Relaxed crystal structures

Al2CS (I-42d), relaxed in r2SCAN:
{"group": "I-42d", "cell": {"a": 5.013, "c": 9.665}, "sites": [["Al", "8d", 0.1765, 0.25, 0.125], ["C", "4a", 0, 0, 0], ["S", "4b", 0, 0, 0.5]]}

Ga3SiCN3 (Pm), relaxed in r2SCAN:
{"group": "Pm", "cell": {"a": 5.146, "b": 3.147, "c": 5.462, "beta": 90.34}, "sites": [["Ga", "1a", 0, 0, 0], ["Ga", "1a", 0.4956, 0, 0.6676], ["Ga", "1b", 0.5, 0.5, 0.1752], ["Si", "1b", 0.997, 0.5, 0.5009], ["C", "1a", 0.8828, 0, 0.6502], ["N", "1a", 0.3805, 0, 0.0064], ["N", "1b", 0.3438, 0.5, 0.501], ["N", "1b", 0.884, 0.5, 0.1915]]}

Ga3SiCN3 (P3m1), relaxed in r2SCAN:
{"group": "P3m1", "cell": {"a": 3.15, "c": 10.329}, "sites": [["Si", "1b", "1/3", "2/3", 0], ["N", "1b", "1/3", "2/3", 0.1756], ["Ga", "1c", "2/3", "1/3", 0.2429], ["N", "1c", "2/3", "1/3", 0.4291], ["Ga", "1b", "1/3", "2/3", 0.4964], ["N", "1b", "1/3", "2/3", 0.6825], ["Ga", "1c", "2/3", "1/3", 0.751], ["C", "1c", "2/3", "1/3", 0.9484]]}

K2PdC2 (P-3m1), relaxed in r2SCAN:
{"group": "P-3m1", "cell": {"a": 5.109, "c": 5.259}, "sites": [["K", "2d", "1/3", "2/3", 0.2826], ["Pd", "1a", 0, 0, 0], ["C", "2c", 0, 0, 0.38]]}

Al4C2SeS (I-4), relaxed in r2SCAN:
{"group": "I-4", "cell": {"a": 5.097, "c": 9.724}, "sites": [["Al", "8g", 0.1689, 0.2448, 0.1273], ["C", "2a", 0, 0, 0], ["C", "2c", 0, 0.5, 0.25], ["Se", "2b", 0, 0, 0.5], ["S", "2d", 0, 0.5, 0.75]]}

KSCN (Pbcm), relaxed in r2SCAN:
{"group": "Pbcm", "cell": {"a": 6.697, "b": 6.656, "c": 7.509}, "sites": [["K", "4c", 0.1967, 0.25, 0], ["C", "4d", 0.2312, 0.7106, 0.25], ["N", "4d", 0.1099, 0.5818, 0.25], ["S", "4d", 0.3973, 0.8886, 0.25]]}

NaSCN (Pnma), relaxed in r2SCAN:
{"group": "Pnma", "cell": {"a": 13.319, "b": 4.007, "c": 5.6}, "sites": [["Na", "4c", 0.1046, 0.25, 0.9413], ["N", "4c", 0.0659, 0.75, 0.2024], ["C", "4c", 0.1155, 0.75, 0.3769], ["S", "4c", 0.1855, 0.75, 0.6145]]}
